Relaxed surfaces of MgTa2O6 (P42/mnm)

Miller indices refer to the conventional cell with roughly a = 4.7 Å, c = 9.2 Å. A slab's termination, or an adsorbate's site, needn't be the most stable one. Unless it was free, the lattice is the bulk crystal's, which may come from another functional.

A (100) slab (4 Mg, 24 O and 8 Ta atoms), relaxed in RPBE:
36
Lattice="4.8144 0 0 0 9.3071 0 0 0 24.078" pbc="T T F"
O 0.543 1.711 7.35
O 0.543 7.597 7.35
O 0.886 4.654 7.497
Mg 0.123 0 8.356
Ta 0.201 3.105 8.473
Ta 0.201 6.202 8.473
O 3.762 4.654 9.109
O 3.762 1.679 9.366
O 3.762 7.628 9.366
O 1.455 3.022 9.888
O 1.455 6.285 9.888
O 1.535 0 9.95
Ta 2.527 1.542 10.837
Mg 2.559 4.654 10.788
Ta 2.527 7.765 10.837
O 3.4 0 11.742
O 3.446 3.002 11.794
O 3.446 6.305 11.794
O 1.039 1.651 12.284
O 0.993 4.654 12.336
O 1.039 7.656 12.284
Ta 0.12 3.111 13.241
Ta 0.12 6.196 13.241
Mg 0.152 0 13.29
O 3.942 4.654 14.128
O 3.862 1.632 14.19
O 3.862 7.675 14.19
O 1.354 2.974 14.712
O 1.354 6.333 14.712
O 1.355 0 14.969
Ta 2.608 1.548 15.605
Ta 2.608 7.759 15.605
Mg 2.53 4.654 15.722
O 3.293 0 16.581
O 2.95 2.943 16.728
O 2.95 6.364 16.728

A (100) slab with H added as an adsorbate (1 H, 8 Mg, 48 O and 16 Ta atoms, net moment 0.2 μB), relaxed in RPBE with the first 42 atoms held:
73
Lattice="-9.6289 0 0 -4.8144 -9.3071 0 0 0 24.078" pbc="T T F"
O -9.086 -7.597 6.1
O -4.272 -7.597 6.1
O -9.086 -1.711 6.1
O -4.272 -1.711 6.1
O -8.743 -4.654 6.247
O -3.928 -4.654 6.247
Mg -9.506 0 7.106
Mg -4.692 0 7.106
Ta -9.428 -6.202 7.223
Ta -4.614 -6.202 7.223
Ta -9.428 -3.105 7.223
Ta -4.614 -3.105 7.223
O -10.682 -4.654 7.859
O -5.867 -4.654 7.859
O -10.682 -7.628 8.116
O -5.867 -7.628 8.116
O -5.867 -1.679 8.116
O -1.053 -1.679 8.116
O -8.174 -6.285 8.638
O -3.36 -6.285 8.638
O -8.174 -3.022 8.638
O -3.36 -3.022 8.638
O -8.094 0 8.7
O -3.28 0 8.7
Mg -11.884 -4.654 9.538
Mg -7.07 -4.654 9.538
Ta -11.916 -7.765 9.587
Ta -7.102 -7.765 9.587
Ta -7.102 -1.542 9.587
Ta -2.287 -1.542 9.587
O -10.997 -6.305 10.544
O -6.183 -6.305 10.544
O -10.997 -3.002 10.544
O -6.183 -3.002 10.544
O -6.229 0 10.492
O -1.414 0 10.492
O -13.404 -7.656 11.034
O -8.59 -7.656 11.034
O -8.59 -1.651 11.034
O -3.776 -1.651 11.034
O -8.636 -4.654 11.086
O -3.821 -4.654 11.086
Mg -4.711 0.001 11.941
Mg -14.283 -9.303 12.027
Ta -9.527 -6.22 11.988
Ta -4.69 -6.2 11.972
Ta -9.499 -3.128 11.959
Ta -4.725 -3.108 11.956
O -10.577 -7.674 12.944
O -10.486 -4.652 12.894
O -5.674 -4.64 12.884
O -0.972 -1.594 12.935
O -5.756 -7.667 12.976
O -5.749 -1.648 12.951
O -8.258 -6.347 13.508
O -3.429 -6.324 13.452
O -8.269 -2.959 13.454
O -3.42 -3.012 13.521
O -3.422 -0.027 13.539
O -13.093 -9.301 13.745
Ta -2.337 -1.476 14.191
Ta -11.835 -7.749 14.369
Ta -7.013 -7.688 14.38
Mg -11.97 -4.707 14.379
Mg -7.08 -4.619 14.433
Ta -7.029 -1.544 14.356
O -11.11 -9.302 15.315
O -1.706 -0.04 15.366
O -11.494 -6.348 15.496
O -6.552 -6.318 15.474
O -6.728 -2.927 15.514
O -1.947 -2.971 15.554
H -1.492 -2.853 16.4

A (100) slab with H added as an adsorbate (1 H, 8 Mg, 48 O and 16 Ta atoms, net moment 0.2 μB), relaxed in RPBE with the first 42 atoms held:
73
Lattice="-9.6289 0 0 -4.8144 -9.3071 0 0 0 24.078" pbc="T T F"
O -9.086 -7.597 6.1
O -4.272 -7.597 6.1
O -9.086 -1.711 6.1
O -4.272 -1.711 6.1
O -8.743 -4.654 6.247
O -3.928 -4.654 6.247
Mg -9.506 0 7.106
Mg -4.692 0 7.106
Ta -9.428 -6.202 7.223
Ta -4.614 -6.202 7.223
Ta -9.428 -3.105 7.223
Ta -4.614 -3.105 7.223
O -10.682 -4.654 7.859
O -5.867 -4.654 7.859
O -10.682 -7.628 8.116
O -5.867 -7.628 8.116
O -5.867 -1.679 8.116
O -1.053 -1.679 8.116
O -8.174 -6.285 8.638
O -3.36 -6.285 8.638
O -8.174 -3.022 8.638
O -3.36 -3.022 8.638
O -8.094 0 8.7
O -3.28 0 8.7
Mg -11.884 -4.654 9.538
Mg -7.07 -4.654 9.538
Ta -11.916 -7.765 9.587
Ta -7.102 -7.765 9.587
Ta -7.102 -1.542 9.587
Ta -2.287 -1.542 9.587
O -10.997 -6.305 10.544
O -6.183 -6.305 10.544
O -10.997 -3.002 10.544
O -6.183 -3.002 10.544
O -6.229 0 10.492
O -1.414 0 10.492
O -13.404 -7.656 11.034
O -8.59 -7.656 11.034
O -8.59 -1.651 11.034
O -3.776 -1.651 11.034
O -8.636 -4.654 11.086
O -3.821 -4.654 11.086
Mg -9.537 0 11.896
Ta -9.504 -6.189 11.964
Ta -4.719 -6.207 11.981
Ta -9.533 -3.101 11.981
Ta -4.689 -3.118 11.964
Mg -4.675 0 12.047
O -5.795 -7.656 12.904
O -5.674 -4.663 12.885
O -10.489 -4.644 12.885
O -0.981 -1.652 12.904
O -10.594 -7.688 12.956
O -5.779 -1.619 12.956
O -8.251 -6.324 13.452
O -3.456 -6.346 13.528
O -8.27 -2.961 13.527
O -3.436 -2.983 13.453
O -8.493 -0.001 13.749
O -3.502 0 13.832
Ta -7.04 -7.748 14.341
Ta -2.226 -1.559 14.341
Ta -11.817 -7.645 14.387
Mg -7.074 -4.711 14.443
Mg -11.888 -4.596 14.443
Ta -7.003 -1.661 14.387
H -9.272 -0.001 14.361
O -1.332 0 15.178
O -6.574 0 15.345
O -6.681 -6.398 15.513
O -11.307 -6.293 15.461
O -6.493 -3.013 15.461
O -1.867 -2.909 15.513

A (110) slab (6 Mg, 36 O and 12 Ta atoms), relaxed in RPBE:
54
Lattice="6.8086 0 0 0 9.3071 0 0 0 24.4754" pbc="T T F"
O 0 0 7.526
O 0 2.985 7.515
O 0 6.322 7.515
Mg 0 4.654 8.594
Ta 0 1.582 8.672
O 2.116 1.669 8.662
O 4.692 1.669 8.662
O 2.17 4.654 8.668
O 4.639 4.654 8.668
O 2.116 7.638 8.662
O 4.692 7.638 8.662
Ta 0 7.725 8.672
Mg 3.404 0 8.851
Ta 3.404 3.081 8.998
Ta 3.404 6.226 8.998
O 0 0 10.122
O 0 2.939 10.262
O 0 6.368 10.262
O 3.404 0 10.949
O 3.404 3.065 10.872
O 3.404 6.242 10.872
Mg 0 0 12.238
Ta 3.404 1.506 12.238
O 1.459 1.673 12.238
O 5.35 1.673 12.238
Ta 0 3.108 12.238
O 1.292 4.654 12.238
Mg 3.404 4.654 12.238
O 5.517 4.654 12.238
Ta 0 6.199 12.238
O 1.459 7.635 12.238
O 5.35 7.635 12.238
Ta 3.404 7.801 12.238
O 3.404 0 13.526
O 3.404 3.065 13.604
O 3.404 6.242 13.604
O 0 2.939 14.213
O 0 6.368 14.213
O 0 0 14.354
Ta 3.404 3.081 15.477
Ta 3.404 6.226 15.477
Mg 3.404 0 15.625
Ta 0 1.582 15.803
O 2.116 1.669 15.814
O 4.692 1.669 15.814
O 2.17 4.654 15.807
O 4.639 4.654 15.807
O 2.116 7.638 15.814
O 4.692 7.638 15.814
Ta 0 7.725 15.803
Mg 0 4.654 15.881
O 0 0 16.949
O 0 2.985 16.96
O 0 6.322 16.96

A (110) slab with H added as an adsorbate (1 H, 6 Mg, 36 O and 12 Ta atoms, net moment 0.6 μB), relaxed in RPBE with the first 36 atoms held:
55
Lattice="6.8086 0 0 0 9.3071 0 0 0 24.4754" pbc="T T F"
O 0 0 6.276
O 0 2.985 6.265
O 0 6.322 6.265
Mg 0 4.654 7.344
Ta 0 1.582 7.422
O 2.116 1.669 7.412
O 4.692 1.669 7.412
O 2.17 4.654 7.418
O 4.639 4.654 7.418
O 2.116 7.638 7.412
O 4.692 7.638 7.412
Ta 0 7.725 7.422
Mg 3.404 0 7.601
Ta 3.404 3.081 7.748
Ta 3.404 6.226 7.748
O 0 0 8.872
O 0 2.939 9.012
O 0 6.368 9.012
O 3.404 3.065 9.622
O 3.404 6.242 9.622
O 3.404 0 9.699
Mg 0 0 10.988
Ta 3.404 1.506 10.988
O 1.459 1.673 10.988
O 5.35 1.673 10.988
Ta 0 3.108 10.988
O 1.292 4.654 10.988
Mg 3.404 4.654 10.988
O 5.517 4.654 10.988
Ta 0 6.199 10.988
O 1.459 7.635 10.988
O 5.35 7.635 10.988
Ta 3.404 7.801 10.988
O 3.404 0 12.276
O 3.404 3.065 12.354
O 3.404 6.242 12.354
O 6.803 2.961 13.038
O 6.807 6.331 13.053
O 6.793 9.242 13.09
Ta 3.397 3.131 14.211
Ta 3.399 6.223 14.207
Mg 3.406 0.03 14.323
Ta 0.008 7.865 14.401
O 2.094 1.706 14.592
O 4.701 1.706 14.592
Ta 6.8 1.723 14.636
Mg 0 4.715 14.554
O 2.139 4.685 14.593
O 4.651 4.686 14.62
O 2.076 7.662 14.551
O 4.718 7.652 14.582
O 6.796 0.036 15.672
O 6.797 3.082 15.807
O 0.03 6.331 15.818
H 6.364 6.343 16.659
